Relaxed surfaces of Fe8Co7Pd (Pm-3m)

Miller indices refer to the conventional cell with roughly a = 5.7 Å. A slab's termination, or an adsorbate's site, needn't be the most stable one. Unless it was free, the lattice is the bulk crystal's, which may come from another functional.

A (110) slab (21 Co, 24 Fe and 3 Pd atoms, net moment 111.3 μB), relaxed in r2SCAN with the first 16 atoms held:
48
Lattice="5.7309 0 0 0 8.1048 0 0 0 24.4562" pbc="T T F"
Pd 0 0 11.192
Co 2.865 0 11.192
Fe 1.465 2.071 11.192
Fe 4.266 2.071 11.192
Co 0 4.052 11.192
Co 2.865 4.052 11.192
Fe 1.465 6.033 11.192
Fe 4.266 6.033 11.192
Co 0 2.026 13.219
Co 2.865 2.026 13.219
Fe 1.465 4.052 13.173
Fe 4.266 4.052 13.173
Co 0 6.079 13.219
Co 2.865 6.079 13.219
Fe 1.465 0 13.264
Fe 4.266 0 13.264
Fe 1.473 1.969 7.139
Fe 4.258 1.969 7.139
Pd 0 4.052 7.123
Fe 1.473 6.136 7.139
Fe 4.258 6.136 7.139
Co 2.865 0 7.247
Co 0 0 7.277
Co 2.865 4.052 7.266
Fe 1.47 0 9.118
Fe 4.261 0 9.118
Co 0 2.03 9.176
Co 2.865 2.028 9.176
Fe 1.451 4.052 9.18
Fe 4.28 4.052 9.18
Co 0 6.075 9.176
Co 2.865 6.077 9.176
Co 0 0 15.227
Co 2.865 4.052 15.238
Co 2.865 0 15.253
Fe 1.466 1.981 15.257
Fe 4.265 1.981 15.257
Pd 0 4.052 15.262
Fe 1.466 6.124 15.257
Fe 4.265 6.124 15.257
Co 0 2.023 17.134
Co 0 6.082 17.134
Co 2.865 2.031 17.155
Co 2.865 6.074 17.155
Fe 1.417 0 17.253
Fe 4.314 0 17.253
Fe 1.494 4.052 17.367
Fe 4.237 4.052 17.367

A (100) slab (14 Co, 16 Fe and 2 Pd atoms, net moment 75.4 μB), relaxed in r2SCAN with the first 16 atoms held:
32
Lattice="5.7309 0 0 0 5.7309 0 0 0 24.2772" pbc="T T F"
Fe 1.465 1.465 9.941
Fe 4.266 1.465 9.941
Fe 1.465 4.266 9.941
Fe 4.266 4.266 9.941
Pd 0 0 11.406
Co 2.865 0 11.406
Co 0 2.865 11.406
Co 2.865 2.865 11.406
Fe 1.465 1.465 12.871
Fe 4.266 1.465 12.871
Fe 1.465 4.266 12.871
Fe 4.266 4.266 12.871
Co 0 0 14.272
Co 2.865 0 14.272
Co 0 2.865 14.272
Co 2.865 2.865 14.272
Fe 1.362 1.362 7.191
Fe 4.369 1.362 7.191
Fe 1.362 4.369 7.191
Fe 4.369 4.369 7.191
Co 2.865 0 8.541
Co 0 2.865 8.541
Co 2.865 2.865 8.472
Co 0 0 8.594
Fe 1.464 1.464 15.736
Fe 4.266 1.464 15.736
Fe 1.464 4.266 15.736
Fe 4.266 4.266 15.736
Co 2.865 0 17
Co 0 2.865 17
Co 2.865 2.865 17.002
Pd 0 0 17.181

A (210) slab (28 Co, 32 Fe and 4 Pd atoms, net moment 150.4 μB), relaxed in r2SCAN with the first 28 atoms held:
64
Lattice="5.7309 0 0 0 12.8148 0 0 0 24.4746" pbc="T T F"
Pd 0 2.563 10.301
Co 2.865 2.563 10.301
Co 0 8.97 10.301
Co 2.865 8.97 10.301
Fe 1.465 10.907 10.899
Fe 4.266 10.907 10.899
Fe 1.465 4.528 10.956
Fe 4.266 4.528 10.956
Co 0 0 11.582
Co 2.865 0 11.582
Co 0 6.407 11.582
Co 2.865 6.407 11.582
Fe 1.465 8.287 12.209
Fe 4.266 8.287 12.209
Fe 1.465 1.908 12.266
Fe 4.266 1.908 12.266
Co 0 3.844 12.864
Co 2.865 3.844 12.864
Pd 0 10.252 12.864
Co 2.865 10.252 12.864
Fe 1.465 5.781 13.462
Fe 4.266 5.781 13.462
Fe 1.465 12.217 13.519
Fe 4.266 12.217 13.519
Co 0 1.281 14.145
Co 2.865 1.281 14.145
Co 0 7.689 14.145
Co 2.865 7.689 14.145
Fe 1.411 12.234 7.229
Fe 4.32 12.234 7.229
Pd 0 7.626 7.723
Co 0 1.238 7.896
Co 2.865 1.245 7.874
Co 2.865 7.687 7.891
Fe 1.507 3.233 8.297
Fe 4.224 3.233 8.297
Fe 1.49 9.608 8.364
Fe 4.241 9.608 8.364
Co 0 11.496 9.023
Co 2.865 11.499 8.997
Co 0 5.083 9.107
Co 2.865 5.088 9.105
Fe 1.468 0.588 9.669
Fe 4.263 0.588 9.669
Fe 1.464 7.008 9.662
Fe 4.267 7.008 9.662
Fe 1.453 3.187 14.784
Fe 4.278 3.187 14.784
Fe 1.474 9.613 14.819
Fe 4.256 9.613 14.819
Co 2.865 5.139 15.36
Co 0 11.579 15.398
Co 2.865 11.59 15.42
Pd 0 5.171 15.482
Fe 1.404 0.7 16.08
Fe 4.327 0.7 16.08
Fe 1.463 7.155 16.085
Fe 4.268 7.155 16.085
Co 0 2.567 16.539
Co 2.865 2.583 16.547
Co 0 9.07 16.587
Co 2.865 9.075 16.631
Fe 1.421 10.926 17.21
Fe 4.31 10.926 17.21

A (211) slab (35 Co, 40 Fe and 5 Pd atoms, net moment 186.8 μB), relaxed in r2SCAN with the first 32 atoms held:
80
Lattice="8.1048 0 0 0 9.9263 0 0 0 24.8868" pbc="T T F"
Fe 4.052 4.154 10.623
Co 0 1.654 10.676
Co 4.052 1.654 10.676
Fe 0 4.081 10.676
Pd 0 6.618 10.676
Co 4.052 6.618 10.676
Fe 4.052 9.081 10.728
Fe 0 9.155 10.676
Co 2.026 0 11.845
Co 6.079 0 11.845
Fe 1.981 2.463 11.819
Fe 6.124 2.463 11.819
Co 2.026 4.963 11.845
Co 6.079 4.963 11.845
Fe 2.071 7.463 11.872
Fe 6.033 7.463 11.872
Fe 0 0.846 12.963
Fe 4.052 0.772 13.015
Co 0 3.309 13.015
Pd 4.052 3.309 13.015
Fe 4.052 5.846 13.015
Co 0 8.272 13.015
Co 4.052 8.272 13.015
Fe 0 5.772 13.067
Co 2.026 1.654 14.185
Co 6.079 1.654 14.185
Fe 1.981 4.154 14.211
Fe 6.124 4.154 14.211
Co 2.026 6.618 14.185
Co 6.079 6.618 14.185
Fe 2.071 9.081 14.159
Fe 6.033 9.081 14.159
Fe 1.995 4.039 7.314
Fe 6.11 4.039 7.314
Co 2.011 6.572 7.34
Co 6.093 6.572 7.34
Fe 1.897 8.969 7.255
Fe 6.208 8.969 7.255
Co 2.025 1.629 7.378
Co 6.08 1.629 7.378
Fe 0 7.474 8.201
Pd 4.052 9.909 8.224
Fe 0 2.488 8.289
Fe 4.052 2.553 8.282
Co 4.052 4.939 8.329
Fe 4.052 7.379 8.269
Co 0 4.94 8.383
Co 0 9.915 8.366
Fe 2.002 0.838 9.541
Fe 6.103 0.838 9.541
Co 2.028 3.302 9.541
Co 6.077 3.302 9.541
Fe 2.081 5.764 9.482
Fe 6.023 5.764 9.482
Co 2.024 8.266 9.528
Co 6.081 8.266 9.528
Pd 0 0.01 15.336
Co 4.052 0 15.337
Co 0 4.97 15.35
Co 4.052 4.957 15.326
Fe 0 7.396 15.342
Fe 4.052 7.45 15.345
Fe 0 2.548 15.351
Fe 4.052 2.458 15.418
Co 2.016 3.32 16.506
Co 6.089 3.32 16.506
Co 2.011 8.298 16.502
Co 6.094 8.298 16.502
Fe 2.078 0.835 16.628
Fe 6.026 0.835 16.628
Fe 2.002 5.772 16.57
Fe 6.103 5.772 16.57
Co 0 1.71 17.494
Fe 4.052 4.148 17.545
Co 0 6.649 17.495
Co 4.052 1.703 17.564
Fe 0 4.19 17.578
Fe 4.052 9.235 17.596
Pd 4.052 6.715 17.707
Fe 0 9.141 17.694
